Relaxed structures from a DFT study of the surface groups on Si(100)-(2×1), with one Cl on each dimer atom

They can include metastable forms, forms that only their symmetry keeps from distorting, and reference structures, such as a clean host or a free molecule. Many lattices were held, and may come from another functional. Learned potentials proposed many of the starting structures, and made any amorphous part.

A slab (8 Cl, 16 H and 56 Si atoms), relaxed in rev-vdW-DF2 with the first 32 atoms held:
80
Lattice="10.8715 0 0 0 10.8715 0 0 0 21" pbc="T T F"
H 6.24 0.804 4.75
H 7.35 1.914 4.75
H 8.958 3.522 4.75
H 10.068 4.632 4.75
H 0.804 6.24 4.75
H 1.914 7.35 4.75
H 3.522 8.958 4.75
H 4.632 10.068 4.75
H 0.805 0.805 4.754
H 1.913 1.913 4.754
H 3.523 3.523 4.754
H 4.63 4.63 4.754
H 6.241 6.241 4.754
H 7.348 7.348 4.754
H 8.959 8.959 4.754
H 10.066 10.066 4.754
Si 0 0 5.677
Si 5.436 0 5.677
Si 2.718 2.718 5.677
Si 8.154 2.718 5.677
Si 0 5.436 5.677
Si 5.436 5.436 5.677
Si 2.718 8.154 5.677
Si 8.154 8.154 5.677
Si 4.077 1.359 7.036
Si 9.513 1.359 7.036
Si 1.359 4.077 7.036
Si 6.795 4.077 7.036
Si 4.077 6.795 7.036
Si 9.513 6.795 7.036
Si 1.359 9.513 7.036
Si 6.795 9.513 7.036
Si 8.132 0.022 8.402
Si 5.457 2.696 8.402
Si 10.85 2.74 8.402
Si 8.175 5.414 8.402
Si 2.696 5.457 8.402
Si 0.022 8.132 8.402
Si 5.414 8.175 8.402
Si 2.74 10.85 8.402
Si 1.359 1.359 9.691
Si 4.077 4.077 9.691
Si 6.795 6.795 9.691
Si 9.512 9.512 9.691
Si 6.795 1.359 9.842
Si 9.512 4.077 9.842
Si 1.359 6.795 9.842
Si 4.076 9.512 9.842
Si 0 0 11.022
Si 2.718 2.718 11.022
Si 5.436 5.436 11.022
Si 8.154 8.154 11.022
Si 5.436 0 11.244
Si 8.154 2.718 11.246
Si 0 5.436 11.244
Si 2.718 8.154 11.246
Si 9.575 1.296 12.509
Si 4.014 1.421 12.508
Si 1.422 4.014 12.508
Si 6.732 4.139 12.509
Si 4.14 6.732 12.509
Si 9.45 6.857 12.508
Si 6.857 9.45 12.508
Si 1.296 9.575 12.509
Si 2.217 0.501 13.729
Si 0.501 2.217 13.729
Si 4.935 3.219 13.729
Si 3.219 4.935 13.729
Si 7.653 5.937 13.729
Si 5.937 7.653 13.729
Si 10.37 8.654 13.729
Si 8.654 10.371 13.729
Cl 8.148 0.001 15.676
Cl 5.438 2.713 15.677
Cl 10.87 2.722 15.676
Cl 2.714 5.437 15.676
Cl 8.158 5.433 15.676
Cl 0.001 8.149 15.676
Cl 5.435 8.159 15.676
Cl 2.723 10.868 15.676

A slab (8 Cl, 16 H and 56 Si atoms), relaxed in PBEsol with the first 32 atoms held:
80
Lattice="10.8715 0 0 0 10.8715 0 0 0 21" pbc="T T F"
H 6.24 0.804 4.75
H 7.35 1.914 4.75
H 8.958 3.522 4.75
H 10.068 4.632 4.75
H 0.804 6.24 4.75
H 1.914 7.35 4.75
H 3.522 8.958 4.75
H 4.632 10.068 4.75
H 0.805 0.805 4.754
H 1.913 1.913 4.754
H 3.523 3.523 4.754
H 4.63 4.63 4.754
H 6.241 6.241 4.754
H 7.348 7.348 4.754
H 8.959 8.959 4.754
H 10.066 10.066 4.754
Si 0 0 5.677
Si 5.436 0 5.677
Si 2.718 2.718 5.677
Si 8.154 2.718 5.677
Si 0 5.436 5.677
Si 5.436 5.436 5.677
Si 2.718 8.154 5.677
Si 8.154 8.154 5.677
Si 4.077 1.359 7.036
Si 9.513 1.359 7.036
Si 1.359 4.077 7.036
Si 6.795 4.077 7.036
Si 4.077 6.795 7.036
Si 9.513 6.795 7.036
Si 1.359 9.513 7.036
Si 6.795 9.513 7.036
Si 8.131 0.023 8.391
Si 5.458 2.695 8.391
Si 10.849 2.741 8.391
Si 8.176 5.413 8.391
Si 2.695 5.458 8.391
Si 0.022 8.131 8.391
Si 5.413 8.176 8.391
Si 2.741 10.849 8.391
Si 1.359 1.359 9.67
Si 4.077 4.077 9.669
Si 6.795 6.795 9.67
Si 9.513 9.513 9.669
Si 6.795 1.359 9.823
Si 9.512 4.077 9.823
Si 1.359 6.795 9.823
Si 4.077 9.513 9.823
Si 0 0 10.993
Si 2.718 2.718 10.993
Si 5.436 5.436 10.993
Si 8.154 8.154 10.993
Si 5.436 0 11.216
Si 8.154 2.718 11.216
Si 0 5.436 11.216
Si 2.718 8.154 11.216
Si 9.576 1.296 12.467
Si 4.014 1.422 12.468
Si 1.422 4.014 12.468
Si 6.731 4.14 12.467
Si 4.14 6.732 12.467
Si 9.45 6.858 12.468
Si 6.858 9.45 12.468
Si 1.296 9.576 12.467
Si 2.212 0.505 13.676
Si 0.505 2.212 13.676
Si 4.931 3.224 13.676
Si 3.224 4.931 13.676
Si 7.648 5.941 13.675
Si 5.941 7.648 13.676
Si 10.367 8.66 13.676
Si 8.66 10.367 13.676
Cl 2.695 0.018 15.62
Cl 0.019 2.695 15.62
Cl 5.416 2.74 15.621
Cl 2.74 5.416 15.621
Cl 8.131 5.454 15.62
Cl 5.455 8.131 15.62
Cl 10.853 8.177 15.62
Cl 8.177 10.852 15.621
